Relaxed structures: P-31m Ta2N(0001) on P63/mmc BN(0001)

3 cells of Ta2N(0001) on 13 of BN(0001), with [10-10] along [7-5-20]; the film is strained by −1.3% and −1.3% in the plane and +1.6% along its normal. The learned potential PET-MAD placed the film on the substrate, for up to three pairs of terminations. DFT then relaxed up to 6 Å on each side of the interface, with the rest of the substrate held and the rest of the film rigid, and the same atoms of each slab alone.

The strained slab of P-31m Ta2N(0001) alone (27 N and 54 Ta atoms), relaxed in r2SCAN+rVV10:
81
Lattice="-2.5023 8.6682 0 -6.2557 -6.5011 0 0 0 26.88" pbc="T T F"
Ta -6.026 -5.973 6.793
Ta -3.908 -3.949 6.781
Ta -6.734 -3.116 6.791
Ta -1.728 -1.673 6.793
Ta -4.776 -0.917 6.794
Ta -7.663 -0.337 6.781
Ta -2.658 1.108 6.779
Ta -5.482 1.941 6.793
Ta -3.524 4.139 6.791
N -3.469 -2.17 7.932
N -7.222 1.442 7.932
N -2.217 2.886 7.932
Ta -5.117 -2.64 9.189
Ta -3.052 -0.489 9.188
Ta -5.982 0.257 9.188
Ta -0.977 1.702 9.188
Ta -3.866 2.416 9.188
Ta -6.806 3.122 9.188
Ta -1.801 4.568 9.187
Ta -4.731 5.314 9.189
Ta -2.615 7.473 9.189
N -5.554 -4.332 10.436
N -6.386 -1.443 10.436
N -1.381 0.001 10.437
N -4.302 0.724 10.436
N -5.134 3.613 10.437
N -3.051 5.781 10.436
Ta -5.969 -6.018 11.701
Ta -3.886 -3.859 11.693
Ta -6.804 -3.129 11.701
Ta -1.8 -1.685 11.701
Ta -4.718 -0.962 11.701
Ta -7.639 -0.247 11.693
Ta -2.635 1.198 11.693
Ta -5.553 1.927 11.701
Ta -3.466 4.094 11.701
N -3.468 -2.167 12.921
N -7.221 1.444 12.921
N -2.217 2.889 12.921
Ta -5.137 -2.648 14.149
Ta -3.886 2.409 14.149
Ta -2.634 7.465 14.149
Ta -3.05 -0.484 14.151
Ta -5.971 0.239 14.151
Ta -0.966 1.683 14.151
Ta -6.803 3.128 14.151
Ta -1.798 4.573 14.151
Ta -4.72 5.295 14.151
N -5.554 -4.334 15.421
N -6.389 -1.445 15.423
N -1.384 -0.001 15.423
N -4.303 0.722 15.421
N -5.138 3.611 15.423
N -3.052 5.779 15.421
Ta -5.972 -6.02 16.68
Ta -3.884 -3.854 16.683
Ta -6.802 -3.133 16.683
Ta -1.798 -1.688 16.683
Ta -4.721 -0.964 16.68
Ta -7.638 -0.243 16.683
Ta -2.633 1.202 16.683
Ta -5.551 1.924 16.683
Ta -3.47 4.093 16.68
N -3.469 -2.163 17.877
N -7.223 1.449 17.877
N -2.218 2.893 17.877
Ta -5.17 -2.658 19.139
Ta -3.042 -0.449 19.139
Ta -5.95 0.223 19.14
Ta -0.946 1.668 19.14
Ta -3.919 2.398 19.139
Ta -6.796 3.163 19.139
Ta -1.791 4.607 19.139
Ta -4.699 5.279 19.14
Ta -2.668 7.455 19.139
N -5.554 -4.335 20.118
N -6.382 -1.444 20.118
N -1.377 0.001 20.118
N -4.303 0.721 20.118
N -5.131 3.612 20.118
N -3.052 5.778 20.118

The interface (78 B, 105 N and 54 Ta atoms), relaxed in r2SCAN+rVV10:
237
Lattice="-2.5023 8.6682 0 -6.2557 -6.5011 0 0 0 48" pbc="T T F"
B -6.239 -5.056 7.053
N -6.239 -3.612 7.052
N -3.737 -3.611 7.052
B -4.988 -2.889 7.053
N -7.49 -1.444 7.052
N -4.988 -1.444 7.052
N -2.486 -1.444 7.052
B -6.239 -0.722 7.053
B -3.737 -0.722 7.053
B -1.234 -0.722 7.053
N -6.239 0.723 7.052
N -3.737 0.723 7.052
N -1.235 0.723 7.052
B -7.49 1.445 7.053
B -4.988 1.445 7.053
B -2.486 1.445 7.053
N -7.49 2.89 7.052
N -4.988 2.89 7.052
N -2.486 2.89 7.052
B -6.239 3.612 7.053
B -3.737 3.612 7.053
B -1.235 3.612 7.053
N -3.737 5.057 7.052
B -4.988 5.779 7.053
B -2.486 5.779 7.053
N -2.486 7.224 7.052
N -6.266 -5.066 10.376
B -6.265 -3.621 10.376
B -3.763 -3.621 10.376
N -5.014 -2.898 10.376
B -7.516 -1.454 10.376
B -5.014 -1.454 10.376
B -2.512 -1.454 10.376
N -6.266 -0.732 10.376
N -3.763 -0.732 10.376
N -1.261 -0.732 10.376
B -6.265 0.713 10.376
B -3.763 0.713 10.376
B -1.261 0.713 10.376
N -7.517 1.436 10.376
N -5.014 1.436 10.376
N -2.512 1.436 10.376
B -7.516 2.88 10.376
B -5.014 2.88 10.376
B -2.512 2.88 10.376
N -6.266 3.603 10.376
N -3.763 3.603 10.376
N -1.261 3.603 10.376
B -3.763 5.047 10.376
N -5.014 5.77 10.376
N -2.512 5.77 10.376
B -2.512 7.214 10.376
B -6.256 -5.056 13.744
N -6.256 -3.612 13.744
N -3.753 -3.612 13.744
B -5.005 -2.889 13.744
N -7.507 -1.445 13.744
N -5.005 -1.445 13.744
N -2.502 -1.445 13.744
B -6.256 -0.722 13.744
B -3.753 -0.722 13.744
B -1.251 -0.722 13.744
N -6.256 0.722 13.744
N -3.753 0.722 13.744
N -1.251 0.722 13.744
B -7.507 1.445 13.744
B -5.005 1.445 13.744
B -2.502 1.445 13.744
N -7.507 2.889 13.744
N -5.005 2.889 13.744
N -2.502 2.889 13.744
B -6.256 3.612 13.744
B -3.753 3.612 13.744
B -1.251 3.612 13.744
N -3.753 5.056 13.744
B -5.005 5.779 13.744
B -2.502 5.779 13.744
N -2.502 7.223 13.744
N -6.256 -5.056 16.98
B -6.256 -3.612 16.98
B -3.753 -3.612 16.98
N -5.005 -2.889 16.98
B -7.507 -1.445 16.98
B -5.005 -1.445 16.98
B -2.502 -1.445 16.98
N -6.256 -0.722 16.98
N -3.753 -0.722 16.98
N -1.251 -0.722 16.98
B -6.256 0.722 16.98
B -3.753 0.722 16.98
B -1.251 0.722 16.98
N -7.507 1.445 16.98
N -5.005 1.445 16.98
N -2.502 1.445 16.98
B -7.507 2.889 16.98
B -5.005 2.889 16.98
B -2.502 2.889 16.98
N -6.256 3.612 16.98
N -3.753 3.612 16.98
N -1.251 3.612 16.98
B -3.753 5.056 16.98
N -5.005 5.779 16.98
N -2.502 5.779 16.98
B -2.502 7.223 16.98
B -6.255 -5.062 20.306
N -6.255 -3.617 20.305
N -3.752 -3.618 20.302
B -5.003 -2.895 20.303
N -7.506 -1.45 20.302
N -5.003 -1.451 20.301
N -2.501 -1.45 20.303
B -6.255 -0.728 20.303
B -3.752 -0.728 20.301
B -1.25 -0.728 20.304
N -6.255 0.717 20.302
N -3.752 0.716 20.302
N -1.25 0.717 20.304
B -7.506 1.439 20.305
B -5.003 1.439 20.302
B -2.501 1.439 20.304
N -7.506 2.884 20.306
N -5.003 2.884 20.303
N -2.501 2.884 20.302
B -6.254 3.606 20.304
B -3.752 3.606 20.302
B -1.25 3.606 20.303
N -3.752 5.051 20.302
B -5.003 5.773 20.303
B -2.501 5.773 20.303
N -2.501 7.218 20.306
N -6.261 -5.071 23.64
B -6.26 -3.627 23.632
B -3.756 -3.627 23.61
N -5.008 -2.905 23.619
B -7.511 -1.458 23.605
B -5.013 -1.46 23.592
B -2.508 -1.462 23.604
N -6.262 -0.739 23.556
N -3.76 -0.737 23.61
N -1.258 -0.737 23.635
B -6.262 0.703 23.61
B -3.758 0.709 23.6
B -1.259 0.709 23.629
N -7.513 1.428 23.646
N -5.011 1.428 23.614
N -2.509 1.43 23.583
B -7.512 2.874 23.64
B -5.01 2.873 23.618
B -2.508 2.873 23.609
N -6.261 3.595 23.625
N -3.759 3.596 23.61
N -1.256 3.597 23.63
B -3.762 5.041 23.605
N -5.01 5.764 23.572
N -2.509 5.763 23.627
B -2.51 7.208 23.64
N -6.534 -0.218 26.539
N -1.539 1.239 26.544
N -5.276 4.855 26.542
Ta -6.15 -4.787 27.534
Ta -1.883 -0.443 27.547
Ta -4.9 0.272 27.54
Ta -7.768 0.954 27.539
Ta -5.643 3.171 27.541
Ta -3.644 5.332 27.544
Ta -4.021 -2.663 27.551
Ta -6.891 -1.893 27.551
Ta -2.773 2.396 27.554
N -3.599 -0.938 28.772
N -7.353 2.674 28.771
N -2.348 4.119 28.777
Ta -4.431 -4.307 29.948
Ta -2.353 -2.147 29.957
Ta -5.27 -1.414 29.96
Ta -0.266 0.031 29.956
Ta -3.18 0.749 29.951
Ta -6.106 1.464 29.953
Ta -1.101 2.909 29.959
Ta -4.02 3.642 29.961
Ta -1.929 5.808 29.951
N -5.685 -3.105 31.224
N -6.522 -0.216 31.218
N -1.517 1.227 31.218
N -4.436 1.951 31.224
N -5.272 4.84 31.218
N -3.184 7.009 31.224
Ta -6.102 -4.793 32.483
Ta -4.018 -2.62 32.483
Ta -6.94 -1.904 32.486
Ta -1.936 -0.46 32.486
Ta -4.851 0.264 32.483
Ta -7.771 0.991 32.483
Ta -2.766 2.436 32.483
Ta -5.689 3.152 32.486
Ta -3.6 5.32 32.483
N -3.602 -0.938 33.717
N -7.355 2.674 33.717
N -2.351 4.119 33.717
Ta -4.435 -4.31 34.947
Ta -2.351 -2.143 34.947
Ta -5.271 -1.418 34.944
Ta -0.266 0.027 34.944
Ta -3.184 0.746 34.947
Ta -6.105 1.468 34.947
Ta -1.1 2.913 34.947
Ta -4.02 3.638 34.944
Ta -1.932 5.802 34.947
N -5.688 -3.104 36.21
N -6.523 -0.217 36.216
N -1.518 1.228 36.216
N -4.437 1.953 36.21
N -5.272 4.84 36.216
N -3.186 7.009 36.21
Ta -6.104 -4.789 37.476
Ta -4.02 -2.624 37.478
Ta -6.936 -1.906 37.482
Ta -1.932 -0.461 37.482
Ta -4.853 0.267 37.476
Ta -7.773 0.987 37.478
Ta -2.769 2.432 37.478
Ta -5.685 3.151 37.482
Ta -3.601 5.324 37.476
N -3.605 -0.936 38.671
N -7.358 2.676 38.671
N -2.353 4.12 38.671
Ta -4.446 -4.28 39.917
Ta -2.328 -2.153 39.919
Ta -5.3 -1.44 39.913
Ta -0.295 0.005 39.913
Ta -3.195 0.777 39.917
Ta -6.081 1.459 39.919
Ta -1.077 2.904 39.919
Ta -4.048 3.616 39.913
Ta -1.944 5.833 39.917
N -5.69 -3.105 40.896
N -4.439 1.951 40.896
N -3.188 7.008 40.896

The strained slab of P-31m Ta2N(0001) alone (27 N and 54 Ta atoms), relaxed in r2SCAN+rVV10:
81
Lattice="-2.5023 8.6682 0 -6.2557 -6.5011 0 0 0 28" pbc="T T F"
N -6.537 -0.213 6.822
N -1.532 1.232 6.822
N -5.285 4.844 6.822
Ta -6.154 -4.788 7.829
Ta -4.019 -2.666 7.837
Ta -6.891 -1.888 7.835
Ta -1.886 -0.444 7.835
Ta -4.903 0.269 7.829
Ta -7.773 0.946 7.837
Ta -2.768 2.391 7.837
Ta -5.639 3.168 7.835
Ta -3.652 5.325 7.829
N -3.6 -0.942 9.059
N -7.354 2.67 9.059
N -2.349 4.115 9.059
Ta -4.432 -4.309 10.235
Ta -2.353 -2.15 10.243
Ta -5.272 -1.417 10.245
Ta -0.268 0.028 10.245
Ta -3.181 0.747 10.235
Ta -6.106 1.462 10.243
Ta -1.102 2.907 10.243
Ta -4.021 3.64 10.245
Ta -1.93 5.804 10.235
N -5.686 -3.108 11.509
N -6.524 -0.219 11.503
N -1.52 1.226 11.503
N -4.435 1.949 11.509
N -5.273 4.838 11.503
N -3.184 7.005 11.509
Ta -6.103 -4.796 12.768
Ta -4.019 -2.624 12.768
Ta -6.941 -1.908 12.771
Ta -1.937 -0.463 12.771
Ta -4.852 0.261 12.768
Ta -7.772 0.988 12.768
Ta -2.768 2.433 12.768
Ta -5.69 3.149 12.771
Ta -3.601 5.317 12.768
N -3.603 -0.941 14.002
N -7.356 2.671 14.002
N -2.352 4.115 14.002
Ta -4.436 -4.314 15.232
Ta -2.353 -2.147 15.231
Ta -5.272 -1.421 15.229
Ta -0.267 0.023 15.229
Ta -3.185 0.743 15.232
Ta -6.106 1.465 15.231
Ta -1.101 2.91 15.231
Ta -4.021 3.635 15.229
Ta -1.934 5.799 15.232
N -5.689 -3.107 16.495
N -6.524 -0.22 16.501
N -1.52 1.225 16.501
N -4.438 1.95 16.495
N -5.273 4.837 16.501
N -3.187 7.006 16.495
Ta -6.105 -4.792 17.761
Ta -4.021 -2.628 17.763
Ta -6.937 -1.909 17.767
Ta -1.933 -0.464 17.767
Ta -4.854 0.264 17.761
Ta -7.774 0.984 17.763
Ta -2.77 2.429 17.763
Ta -5.686 3.148 17.767
Ta -3.603 5.321 17.761
N -3.606 -0.939 18.956
N -7.359 2.672 18.956
N -2.354 4.117 18.956
Ta -4.447 -4.283 20.202
Ta -2.329 -2.156 20.204
Ta -5.301 -1.443 20.197
Ta -0.296 0.001 20.197
Ta -3.196 0.774 20.202
Ta -6.082 1.456 20.204
Ta -1.078 2.901 20.204
Ta -4.05 3.613 20.197
Ta -1.945 5.83 20.202
N -5.691 -3.109 21.181
N -4.44 1.948 21.181
N -3.189 7.004 21.181

The interface (78 B, 105 N and 54 Ta atoms), relaxed in r2SCAN+rVV10:
237
Lattice="-2.5023 8.6682 0 -6.2557 -6.5011 0 0 0 46.08" pbc="T T F"
B -6.239 -5.056 6.622
N -6.239 -3.612 6.621
N -3.737 -3.611 6.621
B -4.988 -2.889 6.622
N -7.49 -1.444 6.621
N -4.988 -1.444 6.621
N -2.486 -1.444 6.621
B -6.239 -0.722 6.622
B -3.737 -0.722 6.622
B -1.234 -0.722 6.622
N -6.239 0.723 6.621
N -3.737 0.723 6.621
N -1.235 0.723 6.621
B -7.49 1.445 6.622
B -4.988 1.445 6.622
B -2.486 1.445 6.622
N -7.49 2.89 6.621
N -4.988 2.89 6.621
N -2.486 2.89 6.621
B -6.239 3.612 6.622
B -3.737 3.612 6.622
B -1.235 3.612 6.622
N -3.737 5.057 6.621
B -4.988 5.779 6.622
B -2.486 5.779 6.622
N -2.486 7.224 6.621
N -6.266 -5.066 9.944
B -6.265 -3.621 9.945
B -3.763 -3.621 9.945
N -5.014 -2.898 9.944
B -7.516 -1.454 9.945
B -5.014 -1.454 9.945
B -2.512 -1.454 9.945
N -6.266 -0.732 9.944
N -3.763 -0.732 9.944
N -1.261 -0.732 9.944
B -6.265 0.713 9.945
B -3.763 0.713 9.945
B -1.261 0.713 9.945
N -7.517 1.436 9.944
N -5.014 1.436 9.944
N -2.512 1.436 9.944
B -7.516 2.88 9.945
B -5.014 2.88 9.945
B -2.512 2.88 9.945
N -6.266 3.603 9.944
N -3.763 3.603 9.944
N -1.261 3.603 9.944
B -3.763 5.047 9.945
N -5.014 5.77 9.944
N -2.512 5.77 9.944
B -2.512 7.214 9.945
B -6.256 -5.056 13.313
N -6.256 -3.612 13.313
N -3.753 -3.612 13.313
B -5.005 -2.889 13.313
N -7.507 -1.445 13.313
N -5.005 -1.445 13.313
N -2.502 -1.445 13.313
B -6.256 -0.722 13.313
B -3.753 -0.722 13.313
B -1.251 -0.722 13.313
N -6.256 0.722 13.313
N -3.753 0.722 13.313
N -1.251 0.722 13.313
B -7.507 1.445 13.313
B -5.005 1.445 13.313
B -2.502 1.445 13.313
N -7.507 2.889 13.313
N -5.005 2.889 13.313
N -2.502 2.889 13.313
B -6.256 3.612 13.313
B -3.753 3.612 13.313
B -1.251 3.612 13.313
N -3.753 5.056 13.313
B -5.005 5.779 13.313
B -2.502 5.779 13.313
N -2.502 7.223 13.313
N -6.256 -5.056 16.549
B -6.256 -3.612 16.549
B -3.753 -3.612 16.549
N -5.005 -2.889 16.549
B -7.507 -1.445 16.549
B -5.005 -1.445 16.549
B -2.502 -1.445 16.549
N -6.256 -0.722 16.549
N -3.753 -0.722 16.549
N -1.251 -0.722 16.549
B -6.256 0.722 16.549
B -3.753 0.722 16.549
B -1.251 0.722 16.549
N -7.507 1.445 16.549
N -5.005 1.445 16.549
N -2.502 1.445 16.549
B -7.507 2.889 16.549
B -5.005 2.889 16.549
B -2.502 2.889 16.549
N -6.256 3.612 16.549
N -3.753 3.612 16.549
N -1.251 3.612 16.549
B -3.753 5.056 16.549
N -5.005 5.779 16.549
N -2.502 5.779 16.549
B -2.502 7.223 16.549
B -6.254 -5.052 19.852
N -6.254 -3.608 19.854
N -3.751 -3.608 19.855
B -5.003 -2.885 19.854
N -7.505 -1.441 19.856
N -5.003 -1.44 19.855
N -2.5 -1.441 19.853
B -6.254 -0.718 19.854
B -3.751 -0.718 19.854
B -1.249 -0.718 19.853
N -6.253 0.726 19.854
N -3.751 0.726 19.855
N -1.249 0.727 19.852
B -7.505 1.449 19.853
B -5.002 1.449 19.855
B -2.5 1.449 19.855
N -7.505 2.894 19.853
N -5.003 2.893 19.857
N -2.5 2.894 19.856
B -6.254 3.616 19.855
B -3.751 3.616 19.857
B -1.249 3.616 19.855
N -3.751 5.061 19.859
B -5.003 5.783 19.855
B -2.5 5.783 19.855
N -2.5 7.228 19.852
B -6.262 -3.605 23.144
N -5.011 -2.884 23.135
B -5.011 -1.441 23.15
B -2.505 -1.439 23.143
N -6.261 -0.717 23.146
N -1.255 -0.719 23.1
B -6.264 0.728 23.142
B -1.259 0.725 23.123
N -2.508 1.448 23.127
N -7.512 1.452 23.099
B -7.511 2.894 23.129
N -6.262 3.62 23.145
N -1.258 3.615 23.145
B -2.506 7.231 23.127
N -6.262 -5.053 23.156
B -3.76 -3.605 23.153
B -7.51 -1.442 23.162
N -3.759 -0.718 23.163
B -3.758 0.728 23.155
N -5.011 1.45 23.176
B -5.012 2.896 23.178
B -2.507 2.892 23.164
N -3.759 3.616 23.196
B -3.758 5.061 23.182
N -5.008 5.785 23.164
N -2.506 5.784 23.184
N -3.812 -2.739 26.142
N -6.729 -2.013 26.14
N -1.726 -0.569 26.14
N -7.564 0.878 26.139
N -2.554 2.322 26.139
N -5.478 3.043 26.141
Ta -2.164 -2.233 27.079
Ta -5.069 -1.567 27.082
Ta -2.945 0.645 27.081
Ta -5.916 1.379 27.08
Ta -0.911 2.825 27.083
Ta -3.817 3.491 27.075
Ta -6.699 4.254 27.084
Ta -1.695 5.702 27.077
Ta -2.568 8.547 27.083
N -5.894 -4.9 28.358
N -4.642 0.157 28.355
N -3.391 5.213 28.353
Ta -5.471 -3.194 29.534
Ta -3.382 -1.05 29.537
Ta -6.321 -0.324 29.537
Ta -1.317 1.121 29.538
Ta -4.22 1.863 29.532
Ta -7.136 2.561 29.538
Ta -2.131 4.006 29.535
Ta -5.069 4.733 29.536
Ta -2.969 6.918 29.532
N -3.807 -2.736 30.812
N -6.73 -2.012 30.812
N -1.725 -0.568 30.812
N -7.561 0.876 30.813
N -2.557 2.321 30.812
N -5.479 3.045 30.812
Ta -5.06 -1.53 32.079
Ta -2.978 0.631 32.082
Ta -5.893 1.354 32.079
Ta -0.889 2.799 32.079
Ta -3.809 3.526 32.079
Ta -6.731 4.242 32.082
Ta -1.727 5.687 32.082
Ta -4.642 6.411 32.079
Ta -2.558 8.583 32.079
N -5.895 -4.904 33.313
N -4.644 0.153 33.313
N -3.393 5.209 33.313
Ta -5.477 -3.22 34.543
Ta -3.394 -1.053 34.542
Ta -6.313 -0.328 34.541
Ta -1.309 1.117 34.541
Ta -4.226 1.836 34.543
Ta -7.147 2.559 34.542
Ta -2.143 4.003 34.542
Ta -5.062 4.729 34.541
Ta -2.975 6.893 34.543
N -3.811 -2.736 35.809
N -6.73 -2.013 35.807
N -1.725 -0.568 35.807
N -7.565 0.875 35.809
N -2.56 2.32 35.809
N -5.479 3.043 35.807
Ta -5.059 -1.522 37.064
Ta -2.986 0.631 37.064
Ta -5.888 1.349 37.061
Ta -0.884 2.794 37.061
Ta -3.808 3.535 37.064
Ta -6.739 4.243 37.064
Ta -1.734 5.687 37.064
Ta -4.637 6.406 37.061
Ta -2.557 8.591 37.064
N -5.897 -4.902 38.28
N -4.646 0.154 38.28
N -3.394 5.211 38.28
Ta -5.469 -3.179 39.466
Ta -3.366 -1.08 39.465
Ta -6.355 -0.335 39.464
Ta -1.35 1.11 39.464
Ta -4.218 1.877 39.466
Ta -7.119 2.532 39.465
Ta -2.115 3.977 39.465
Ta -5.104 4.721 39.464
Ta -2.967 6.934 39.466

The strained slab of P-31m Ta2N(0001) alone (27 N and 54 Ta atoms), relaxed in r2SCAN+rVV10:
81
Lattice="-2.5023 8.6682 0 -6.2557 -6.5011 0 0 0 26.88" pbc="T T F"
N -3.812 -2.735 6.789
N -6.727 -2.014 6.789
N -1.722 -0.57 6.789
N -7.565 0.876 6.789
N -2.56 2.321 6.789
N -5.476 3.042 6.789
Ta -2.167 -2.23 7.732
Ta -5.068 -1.562 7.732
Ta -2.941 0.645 7.732
Ta -5.92 1.382 7.732
Ta -0.916 2.827 7.732
Ta -3.817 3.495 7.732
Ta -6.694 4.257 7.732
Ta -1.69 5.701 7.732
Ta -2.566 8.551 7.732
N -5.893 -4.897 9.005
N -4.642 0.16 9.005
N -3.391 5.216 9.005
Ta -5.471 -3.193 10.183
Ta -3.381 -1.05 10.187
Ta -6.321 -0.322 10.188
Ta -1.316 1.122 10.188
Ta -4.22 1.863 10.183
Ta -7.135 2.562 10.187
Ta -2.13 4.007 10.187
Ta -5.07 4.734 10.188
Ta -2.969 6.919 10.183
N -3.808 -2.734 11.463
N -6.729 -2.01 11.463
N -1.724 -0.566 11.463
N -7.561 0.878 11.463
N -2.557 2.322 11.463
N -5.478 3.046 11.463
Ta -5.06 -1.528 12.73
Ta -2.978 0.632 12.733
Ta -5.893 1.356 12.73
Ta -0.888 2.801 12.73
Ta -3.808 3.528 12.73
Ta -6.731 4.244 12.733
Ta -1.726 5.689 12.733
Ta -4.641 6.412 12.73
Ta -2.557 8.585 12.73
N -5.895 -4.902 13.964
N -4.644 0.154 13.964
N -3.393 5.21 13.964
Ta -5.477 -3.219 15.194
Ta -3.393 -1.052 15.193
Ta -6.313 -0.326 15.191
Ta -1.308 1.118 15.191
Ta -4.226 1.838 15.194
Ta -7.147 2.56 15.193
Ta -2.142 4.005 15.193
Ta -5.062 4.73 15.191
Ta -2.974 6.894 15.194
N -3.811 -2.735 16.46
N -6.729 -2.011 16.458
N -1.725 -0.567 16.458
N -7.564 0.877 16.46
N -2.56 2.322 16.46
N -5.478 3.045 16.458
Ta -5.059 -1.52 17.715
Ta -2.985 0.632 17.715
Ta -5.888 1.351 17.712
Ta -0.883 2.795 17.712
Ta -3.808 3.537 17.715
Ta -6.739 4.244 17.715
Ta -1.734 5.689 17.715
Ta -4.636 6.407 17.712
Ta -2.557 8.593 17.715
N -5.896 -4.901 18.931
N -4.645 0.156 18.931
N -3.394 5.212 18.931
Ta -5.468 -3.177 20.116
Ta -3.366 -1.078 20.116
Ta -6.354 -0.333 20.115
Ta -1.35 1.111 20.115
Ta -4.217 1.879 20.116
Ta -7.119 2.533 20.116
Ta -2.114 3.978 20.116
Ta -5.103 4.723 20.115
Ta -2.966 6.935 20.116
